Relaxed structures: ZrAu2Al

In ZrAu2Al, every Zr atom was replaced by Li, Mg or Y. Each began in the structure of ZrAu2Al, and the atoms and the lattice relaxed within its symmetry.

ZrAu2Al (Fm-3m), relaxed in PBEsol (GPAW):
{"group": "Fm-3m", "cell": {"a": 6.574}, "sites": [["Al", "4b", 0, 0, 0.5], ["Au", "8c", 0.25, 0.25, 0.25], ["Zr", "4a", 0, 0, 0]]}

ZrAu2Al (Fm-3m), relaxed in LDA (Quantum ESPRESSO):
{"group": "Fm-3m", "cell": {"a": 6.516}, "sites": [["Al", "4b", 0, 0, 0.5], ["Au", "8c", 0.25, 0.25, 0.25], ["Zr", "4a", 0, 0, 0]]}

ZrAu2Al (Fm-3m), relaxed in TM (VASP):
{"group": "Fm-3m", "cell": {"a": 6.577}, "sites": [["Al", "4b", 0, 0, 0.5], ["Au", "8c", 0.25, 0.25, 0.25], ["Zr", "4a", 0, 0, 0]]}

ZrAu2Al (Fm-3m), relaxed in HSE06 (VASP):
{"group": "Fm-3m", "cell": {"a": 6.603}, "sites": [["Al", "4b", 0, 0, 0.5], ["Au", "8c", 0.25, 0.25, 0.25], ["Zr", "4a", 0, 0, 0]]}

LiAu2Al (Fm-3m), relaxed in PBEsol (GPAW) (doubtful):
{"group": "Fm-3m", "cell": {"a": 6.234}, "sites": [["Al", "4b", 0, 0, 0.5], ["Au", "8c", 0.25, 0.25, 0.25], ["Li", "4a", 0, 0, 0]]}

LiAu2Al (Fm-3m), relaxed in LDA (Quantum ESPRESSO):
{"group": "Fm-3m", "cell": {"a": 6.144}, "sites": [["Al", "4b", 0, 0, 0.5], ["Au", "8c", 0.25, 0.25, 0.25], ["Li", "4a", 0, 0, 0]]}

LiAu2Al (Fm-3m), relaxed in r2SCAN (VASP):
{"group": "Fm-3m", "cell": {"a": 6.237}, "sites": [["Al", "4b", 0, 0, 0.5], ["Au", "8c", 0.25, 0.25, 0.25], ["Li", "4a", 0, 0, 0]]}

LiAu2Al (Fm-3m), relaxed in TM (VASP):
{"group": "Fm-3m", "cell": {"a": 6.2}, "sites": [["Al", "4b", 0, 0, 0.5], ["Au", "8c", 0.25, 0.25, 0.25], ["Li", "4a", 0, 0, 0]]}

LiAu2Al (Fm-3m), relaxed in HSE06 (VASP):
{"group": "Fm-3m", "cell": {"a": 6.248}, "sites": [["Al", "4b", 0, 0, 0.5], ["Au", "8c", 0.25, 0.25, 0.25], ["Li", "4a", 0, 0, 0]]}

MgAu2Al (Fm-3m), relaxed in PBEsol (GPAW):
{"group": "Fm-3m", "cell": {"a": 6.423}, "sites": [["Al", "4b", 0, 0, 0.5], ["Au", "8c", 0.25, 0.25, 0.25], ["Mg", "4a", 0, 0, 0]]}

MgAu2Al (Fm-3m), relaxed in LDA (Quantum ESPRESSO):
{"group": "Fm-3m", "cell": {"a": 6.348}, "sites": [["Al", "4b", 0, 0, 0.5], ["Au", "8c", 0.25, 0.25, 0.25], ["Mg", "4a", 0, 0, 0]]}

MgAu2Al (Fm-3m), relaxed in TM (VASP):
{"group": "Fm-3m", "cell": {"a": 6.401}, "sites": [["Al", "4b", 0, 0, 0.5], ["Au", "8c", 0.25, 0.25, 0.25], ["Mg", "4a", 0, 0, 0]]}

MgAu2Al (Fm-3m), relaxed in HSE06 (VASP):
{"group": "Fm-3m", "cell": {"a": 6.45}, "sites": [["Al", "4b", 0, 0, 0.5], ["Au", "8c", 0.25, 0.25, 0.25], ["Mg", "4a", 0, 0, 0]]}

YAu2Al (Fm-3m), unstable to distortion according to a learned potential, relaxed in PBEsol (GPAW):
{"group": "Fm-3m", "cell": {"a": 6.741}, "sites": [["Al", "4b", 0, 0, 0.5], ["Au", "8c", 0.25, 0.25, 0.25], ["Y", "4a", 0, 0, 0]]}

YAu2Al (Fm-3m), unstable to distortion according to a learned potential, relaxed in LDA (Quantum ESPRESSO):
{"group": "Fm-3m", "cell": {"a": 6.673}, "sites": [["Al", "4b", 0, 0, 0.5], ["Au", "8c", 0.25, 0.25, 0.25], ["Y", "4a", 0, 0, 0]]}

YAu2Al (Fm-3m), unstable to distortion according to a learned potential, relaxed in TM (VASP):
{"group": "Fm-3m", "cell": {"a": 6.748}, "sites": [["Al", "4b", 0, 0, 0.5], ["Au", "8c", 0.25, 0.25, 0.25], ["Y", "4a", 0, 0, 0]]}

YAu2Al (Fm-3m), unstable to distortion according to a learned potential, relaxed in HSE06 (VASP):
{"group": "Fm-3m", "cell": {"a": 6.79}, "sites": [["Al", "4b", 0, 0, 0.5], ["Au", "8c", 0.25, 0.25, 0.25], ["Y", "4a", 0, 0, 0]]}

LiAu2Al (Fm-3m), held on the lattice of ZrAu2Al, relaxed in PBEsol (GPAW):
{"group": "Fm-3m", "cell": {"a": 6.574}, "sites": [["Al", "4b", 0, 0, 0.5], ["Au", "8c", 0.25, 0.25, 0.25], ["Li", "4a", 0, 0, 0]]}

LiAu2Al (Fm-3m), held on the lattice of ZrAu2Al, relaxed in LDA (Quantum ESPRESSO):
{"group": "Fm-3m", "cell": {"a": 6.516}, "sites": [["Al", "4b", 0, 0, 0.5], ["Au", "8c", 0.25, 0.25, 0.25], ["Li", "4a", 0, 0, 0]]}

LiAu2Al (Fm-3m), held on the lattice of ZrAu2Al, relaxed in r2SCAN (VASP):
{"group": "Fm-3m", "cell": {"a": 6.608}, "sites": [["Al", "4b", 0, 0, 0.5], ["Au", "8c", 0.25, 0.25, 0.25], ["Li", "4a", 0, 0, 0]]}

LiAu2Al (Fm-3m), held on the lattice of ZrAu2Al, relaxed in TM (VASP):
{"group": "Fm-3m", "cell": {"a": 6.577}, "sites": [["Al", "4b", 0, 0, 0.5], ["Au", "8c", 0.25, 0.25, 0.25], ["Li", "4a", 0, 0, 0]]}

LiAu2Al (Fm-3m), held on the lattice of ZrAu2Al, relaxed in HSE06 (VASP):
{"group": "Fm-3m", "cell": {"a": 6.603}, "sites": [["Al", "4b", 0, 0, 0.5], ["Au", "8c", 0.25, 0.25, 0.25], ["Li", "4a", 0, 0, 0]]}
